Relaxed crystal structures

NaTiSe4 (P21/c), relaxed in r2SCAN:
{"group": "P2_1/c", "cell": {"a": 13.004, "b": 7.276, "c": 13.14, "beta": 106.33}, "sites": [["Na", "4e", 0.0378, 0.1661, 0.1177], ["Na", "4e", 0.403, 0.1817, 0.1299], ["Ti", "4e", 0.2317, 0.7244, 0.1155], ["Ti", "4e", 0.2809, 0.7, 0.3745], ["Se", "4e", 0.0484, 0.5864, 0.1046], ["Se", "4e", 0.1005, 0.6923, 0.7421], ["Se", "4e", 0.1765, 0.5173, 0.5004], ["Se", "4e", 0.2316, 0.0044, 0.4639], ["Se", "4e", 0.2527, 0.0838, 0.7542], ["Se", "4e", 0.377, 0.629, 0.7698], ["Se", "4e", 0.395, 0.6407, 0.0474], ["Se", "4e", 0.4082, 0.0761, 0.9014]]}

RhTi4Se8 (P-3m1), relaxed in r2SCAN:
{"group": "P-3m1", "cell": {"a": 7.149, "c": 6.036}, "sites": [["Rh", "1b", 0, 0, 0.5], ["Ti", "1a", 0, 0, 0], ["Ti", "3e", 0.5, 0, 0], ["Se", "6i", 0.1673, 0.8327, 0.2551], ["Se", "2d", "1/3", "2/3", 0.7556]]}

Ti4RuSe8 (P-3m1), relaxed in r2SCAN:
{"group": "P-3m1", "cell": {"a": 7.145, "c": 5.987}, "sites": [["Ru", "1b", 0, 0, 0.5], ["Ti", "1a", 0, 0, 0], ["Ti", "3e", 0.5, 0, 0], ["Se", "6i", 0.1669, 0.8331, 0.2588], ["Se", "2d", "1/3", "2/3", 0.7545]]}

Ti4IrSe8 (P-3m1), relaxed in r2SCAN:
{"group": "P-3m1", "cell": {"a": 7.147, "c": 6.007}, "sites": [["Ir", "1b", 0, 0, 0.5], ["Ti", "1a", 0, 0, 0], ["Ti", "3e", 0.5, 0, 0], ["Se", "6i", 0.1674, 0.8326, 0.2585], ["Se", "2d", "1/3", "2/3", 0.7557]]}

RhTi2Se4 (C2/m), relaxed in r2SCAN:
{"group": "I2/m", "cell": {"a": 6.216, "b": 3.599, "c": 11.931, "beta": 91.43}, "sites": [["Rh", "2a", 0, 0, 0], ["Ti", "4i", 0.983, 0, 0.2543], ["Se", "4i", 0.3373, 0, 0.3724], ["Se", "4i", 0.3377, 0, 0.8829]]}

Ti4NbSe8 (P-3m1), relaxed in r2SCAN:
{"group": "P-3m1", "cell": {"a": 7.249, "c": 6.159}, "sites": [["Nb", "1b", 0, 0, 0.5], ["Ti", "1a", 0, 0, 0], ["Ti", "3e", 0.5, 0, 0], ["Se", "6i", 0.1688, 0.8312, 0.2496], ["Se", "2d", "1/3", "2/3", 0.7623]]}

RhTi3Se6 (P-31m), relaxed in r2SCAN:
{"group": "P-31m", "cell": {"a": 6.168, "c": 6.029}, "sites": [["Rh", "1b", 0, 0, 0.5], ["Ti", "1a", 0, 0, 0], ["Ti", "2c", "1/3", "2/3", 0], ["Se", "6k", 0.336, 0, 0.255]]}

RhTi3Se6 (R-3), relaxed in r2SCAN:
{"group": "R-3", "cell": {"a": 6.182, "c": 17.993}, "sites": [["Rh", "3b", 0, 0, 0.5], ["Ti", "3a", 0, 0, 0], ["Ti", "6c", 0, 0, 0.3326], ["Se", "18f", 0.3345, 0.003, 0.2483]]}

RhTi3Se6 (R-3), relaxed in r2SCAN:
{"group": "R-3", "cell": {"a": 6.3, "c": 17.736}, "sites": [["Ti", "3b", 0, 0, 0.5], ["Rh", "3a", 0, 0, 0], ["Ti", "6c", 0, 0, 0.3393], ["Se", "18f", 0.3349, 0.0055, 0.2498]]}
